Relaxed crystal structures

LaSbO4 (C2/c), relaxed in r2SCAN:
{"group": "C2/c", "cell": {"a": 11.853, "b": 5.065, "c": 5.602, "beta": 107.12}, "sites": [["La", "4e", 0, 0.2328, 0.25], ["Sb", "4c", 0.25, 0.25, 0], ["O", "8f", 0.1809, 0.0412, 0.6765], ["O", "8f", 0.0973, 0.3972, 0.9575]]}

LaBiO4 (C2/c), relaxed in r2SCAN:
{"group": "C2/c", "cell": {"a": 11.989, "b": 5.415, "c": 5.724, "beta": 110.15}, "sites": [["La", "4e", 0, 0.2364, 0.25], ["Bi", "4c", 0.25, 0.25, 0], ["O", "8f", 0.163, 0.0424, 0.6582], ["O", "8f", 0.0992, 0.4197, 0.983]]}
